Relaxed structures: Sc3Ir2Ni

In Sc3Ir2Ni, one Ir atom in 12 (site 2 of 3) was replaced by Co, Ru or Pd. All runs used one cell of 36 atoms, in which the atoms and the lattice relaxed.

Sc3Ir2Ni (P-3m1), relaxed in r2SCAN:
{"group": "P-3m1", "cell": {"a": 4.522, "c": 11.054}, "sites": [["Ir", "1a", 0, 0, 0], ["Ir", "1b", 0, 0, 0.5], ["Ir", "2d", "1/3", "2/3", 0.6693], ["Ni", "2d", "1/3", "2/3", 0.1693], ["Sc", "2c", 0, 0, 0.2482], ["Sc", "2d", "1/3", "2/3", 0.4153], ["Sc", "2d", "1/3", "2/3", 0.9171]]}

Sc3Ir2Ni (P-3m1), relaxed in PBEsol:
{"group": "P-3m1", "cell": {"a": 4.488, "c": 10.973}, "sites": [["Ir", "1a", 0, 0, 0], ["Ir", "1b", 0, 0, 0.5], ["Ir", "2d", "1/3", "2/3", 0.6689], ["Ni", "2d", "1/3", "2/3", 0.1692], ["Sc", "2c", 0, 0, 0.248], ["Sc", "2d", "1/3", "2/3", 0.4151], ["Sc", "2d", "1/3", "2/3", 0.9172]]}

Sc3Ir2Ni (P-3m1), relaxed in r2SCAN+rVV10:
{"group": "P-3m1", "cell": {"a": 4.507, "c": 11.017}, "sites": [["Ir", "1a", 0, 0, 0], ["Ir", "1b", 0, 0, 0.5], ["Ir", "2d", "1/3", "2/3", 0.6692], ["Ni", "2d", "1/3", "2/3", 0.1693], ["Sc", "2c", 0, 0, 0.2481], ["Sc", "2d", "1/3", "2/3", 0.4152], ["Sc", "2d", "1/3", "2/3", 0.9172]]}

Sc3Ir2Ni (P-3m1), relaxed in HSE06:
{"group": "P-3m1", "cell": {"a": 4.521, "c": 11.038}, "sites": [["Ir", "1a", 0, 0, 0], ["Ir", "1b", 0, 0, 0.5], ["Ir", "2d", "1/3", "2/3", 0.6683], ["Ni", "2d", "1/3", "2/3", 0.1706], ["Sc", "2c", 0, 0, 0.2486], ["Sc", "2d", "1/3", "2/3", 0.4154], ["Sc", "2d", "1/3", "2/3", 0.9166]]}

Sc3Ir2Ni (P-3m1), relaxed in HSE12:
{"group": "P-3m1", "cell": {"a": 4.517, "c": 11.023}, "sites": [["Ir", "1a", 0, 0, 0], ["Ir", "1b", 0, 0, 0.5], ["Ir", "2d", "1/3", "2/3", 0.332], ["Ni", "2d", "1/3", "2/3", 0.8289], ["Sc", "2c", 0, 0, 0.2487], ["Sc", "2d", "1/3", "2/3", 0.0836], ["Sc", "2d", "1/3", "2/3", 0.5846]]}

Co substituting for Ir (site 2 of 3) in Sc3Ir2Ni (P-3m1), 1 in 12, relaxed in r2SCAN:
{"group": "P-31m", "cell": {"a": 7.818, "c": 11.035}, "sites": [["Co", "1b", 0, 0, 0.5], ["Ir", "1a", 0, 0, 0], ["Ir", "2c", "1/3", "2/3", 0], ["Ir", "2d", "1/3", "2/3", 0.5], ["Ir", "6k", 0, 0.333, 0.3316], ["Ni", "6k", 0, 0.3329, 0.8309], ["Sc", "2e", 0, 0, 0.2505], ["Sc", "4h", "1/3", "2/3", 0.2487], ["Sc", "6k", 0, 0.3306, 0.5838], ["Sc", "6k", 0, 0.3331, 0.0831]]}

Co substituting for Ir (site 2 of 3) in Sc3Ir2Ni (P-3m1), 1 in 12, relaxed in PBEsol:
{"group": "P-31m", "cell": {"a": 7.76, "c": 10.955}, "sites": [["Co", "1b", 0, 0, 0.5], ["Ir", "1a", 0, 0, 0], ["Ir", "2c", "1/3", "2/3", 0], ["Ir", "2d", "1/3", "2/3", 0.5], ["Ir", "6k", 0, 0.3337, 0.3317], ["Ni", "6k", 0, 0.3324, 0.8311], ["Sc", "2e", 0, 0, 0.2506], ["Sc", "4h", "1/3", "2/3", 0.2486], ["Sc", "6k", 0, 0.33, 0.5838], ["Sc", "6k", 0, 0.3331, 0.083]]}

Co substituting for Ir (site 2 of 3) in Sc3Ir2Ni (P-3m1), 1 in 12, relaxed in r2SCAN+rVV10:
{"group": "P-31m", "cell": {"a": 7.792, "c": 10.999}, "sites": [["Co", "1b", 0, 0, 0.5], ["Ir", "1a", 0, 0, 0], ["Ir", "2c", "1/3", "2/3", 0], ["Ir", "2d", "1/3", "2/3", 0.5], ["Ir", "6k", 0, 0.3332, 0.3317], ["Ni", "6k", 0, 0.3329, 0.8309], ["Sc", "2e", 0, 0, 0.2504], ["Sc", "4h", "1/3", "2/3", 0.2486], ["Sc", "6k", 0, 0.3304, 0.5839], ["Sc", "6k", 0, 0.3331, 0.0831]]}

Co substituting for Ir (site 2 of 3) in Sc3Ir2Ni (P-3m1), 1 in 12, relaxed in HSE06:
{"group": "P-31m", "cell": {"a": 7.818, "c": 11.023}, "sites": [["Co", "1b", 0, 0, 0.5], ["Ir", "1a", 0, 0, 0], ["Ir", "2c", "1/3", "2/3", 0], ["Ir", "2d", "1/3", "2/3", 0.5], ["Ir", "6k", 0, 0.3331, 0.3326], ["Ni", "6k", 0, 0.3328, 0.8294], ["Sc", "2e", 0, 0, 0.2505], ["Sc", "4h", "1/3", "2/3", 0.249], ["Sc", "6k", 0, 0.331, 0.5838], ["Sc", "6k", 0, 0.3331, 0.0835]]}

Ru substituting for Ir (site 2 of 3) in Sc3Ir2Ni (P-3m1), 1 in 12, relaxed in r2SCAN:
{"group": "P-31m", "cell": {"a": 7.827, "c": 11.047}, "sites": [["Ir", "1a", 0, 0, 0], ["Ir", "2c", "1/3", "2/3", 0], ["Ir", "2d", "1/3", "2/3", 0.5], ["Ir", "6k", 0, 0.3338, 0.3305], ["Ni", "6k", 0, 0.3339, 0.8311], ["Ru", "1b", 0, 0, 0.5], ["Sc", "2e", 0, 0, 0.2495], ["Sc", "4h", "1/3", "2/3", 0.2485], ["Sc", "6k", 0, 0.3317, 0.5841], ["Sc", "6k", 0, 0.3332, 0.083]]}

Ru substituting for Ir (site 2 of 3) in Sc3Ir2Ni (P-3m1), 1 in 12, relaxed in PBEsol:
{"group": "P-31m", "cell": {"a": 7.769, "c": 10.965}, "sites": [["Ir", "1a", 0, 0, 0], ["Ir", "2c", "1/3", "2/3", 0], ["Ir", "2d", "1/3", "2/3", 0.5], ["Ir", "6k", 0, 0.334, 0.3308], ["Ni", "6k", 0, 0.3338, 0.8312], ["Ru", "1b", 0, 0, 0.5], ["Sc", "2e", 0, 0, 0.2494], ["Sc", "4h", "1/3", "2/3", 0.2483], ["Sc", "6k", 0, 0.3316, 0.5843], ["Sc", "6k", 0, 0.3332, 0.0829]]}

Ru substituting for Ir (site 2 of 3) in Sc3Ir2Ni (P-3m1), 1 in 12, relaxed in r2SCAN+rVV10:
{"group": "P-31m", "cell": {"a": 7.801, "c": 11.01}, "sites": [["Ir", "1a", 0, 0, 0], ["Ir", "2c", "1/3", "2/3", 0], ["Ir", "2d", "1/3", "2/3", 0.5], ["Ir", "6k", 0, 0.3339, 0.3307], ["Ni", "6k", 0, 0.3338, 0.8311], ["Ru", "1b", 0, 0, 0.5], ["Sc", "2e", 0, 0, 0.2494], ["Sc", "4h", "1/3", "2/3", 0.2483], ["Sc", "6k", 0, 0.3317, 0.5842], ["Sc", "6k", 0, 0.3332, 0.0829]]}

Ru substituting for Ir (site 2 of 3) in Sc3Ir2Ni (P-3m1), 1 in 12, relaxed in HSE06:
{"group": "P-31m", "cell": {"a": 7.826, "c": 11.034}, "sites": [["Ir", "1a", 0, 0, 0], ["Ir", "2c", "1/3", "2/3", 0], ["Ir", "2d", "1/3", "2/3", 0.5], ["Ir", "6k", 0, 0.3343, 0.3315], ["Ni", "6k", 0, 0.3334, 0.83], ["Ru", "1b", 0, 0, 0.5], ["Sc", "2e", 0, 0, 0.2502], ["Sc", "4h", "1/3", "2/3", 0.2489], ["Sc", "6k", 0, 0.3315, 0.5839], ["Sc", "6k", 0, 0.3333, 0.0834]]}

Pd substituting for Ir (site 2 of 3) in Sc3Ir2Ni (P-3m1), 1 in 12, relaxed in r2SCAN:
{"group": "P-31m", "cell": {"a": 7.84, "c": 11.075}, "sites": [["Ir", "1a", 0, 0, 0], ["Ir", "2c", "1/3", "2/3", 0], ["Ir", "2d", "1/3", "2/3", 0.5], ["Ir", "6k", 0, 0.3334, 0.3308], ["Ni", "6k", 0, 0.3299, 0.8319], ["Pd", "1b", 0, 0, 0.5], ["Sc", "2e", 0, 0, 0.246], ["Sc", "4h", "1/3", "2/3", 0.2477], ["Sc", "6k", 0, 0.3339, 0.0826], ["Sc", "6k", 0, 0.3358, 0.5857]]}

Pd substituting for Ir (site 2 of 3) in Sc3Ir2Ni (P-3m1), 1 in 12, relaxed in PBEsol:
{"group": "P-31m", "cell": {"a": 7.782, "c": 10.992}, "sites": [["Ir", "1a", 0, 0, 0], ["Ir", "2c", "1/3", "2/3", 0], ["Ir", "2d", "1/3", "2/3", 0.5], ["Ir", "6k", 0, 0.3334, 0.3311], ["Ni", "6k", 0, 0.3302, 0.8319], ["Pd", "1b", 0, 0, 0.5], ["Sc", "2e", 0, 0, 0.246], ["Sc", "4h", "1/3", "2/3", 0.2476], ["Sc", "6k", 0, 0.3339, 0.0826], ["Sc", "6k", 0, 0.3357, 0.5859]]}

Pd substituting for Ir (site 2 of 3) in Sc3Ir2Ni (P-3m1), 1 in 12, relaxed in r2SCAN+rVV10:
{"group": "P-31m", "cell": {"a": 7.813, "c": 11.038}, "sites": [["Ir", "1a", 0, 0, 0], ["Ir", "2c", "1/3", "2/3", 0], ["Ir", "2d", "1/3", "2/3", 0.5], ["Ir", "6k", 0, 0.3334, 0.331], ["Ni", "6k", 0, 0.3301, 0.8319], ["Pd", "1b", 0, 0, 0.5], ["Sc", "2e", 0, 0, 0.246], ["Sc", "4h", "1/3", "2/3", 0.2476], ["Sc", "6k", 0, 0.3338, 0.0826], ["Sc", "6k", 0, 0.3356, 0.5858]]}

Pd substituting for Ir (site 2 of 3) in Sc3Ir2Ni (P-3m1), 1 in 12, relaxed in HSE06:
{"group": "P-31m", "cell": {"a": 7.839, "c": 11.065}, "sites": [["Ir", "1a", 0, 0, 0], ["Ir", "2c", "1/3", "2/3", 0], ["Ir", "2d", "1/3", "2/3", 0.5], ["Ir", "6k", 0, 0.3339, 0.3316], ["Ni", "6k", 0, 0.3287, 0.8308], ["Pd", "1b", 0, 0, 0.5], ["Sc", "2e", 0, 0, 0.2463], ["Sc", "4h", "1/3", "2/3", 0.2481], ["Sc", "6k", 0, 0.3339, 0.083], ["Sc", "6k", 0, 0.3358, 0.5857]]}

Pd substituting for Ir (site 2 of 3) in Sc3Ir2Ni (P-3m1), 1 in 12, relaxed in HSE12:
{"group": "P-31m", "cell": {"a": 7.832, "c": 11.053}, "sites": [["Ir", "1a", 0, 0, 0], ["Ir", "2c", "1/3", "2/3", 0], ["Ir", "2d", "1/3", "2/3", 0.5], ["Ir", "6k", 0, 0.3341, 0.3318], ["Ni", "6k", 0, 0.3281, 0.8303], ["Pd", "1b", 0, 0, 0.5], ["Sc", "2e", 0, 0, 0.2463], ["Sc", "4h", "1/3", "2/3", 0.2481], ["Sc", "6k", 0, 0.3339, 0.0831], ["Sc", "6k", 0, 0.3358, 0.5857]]}
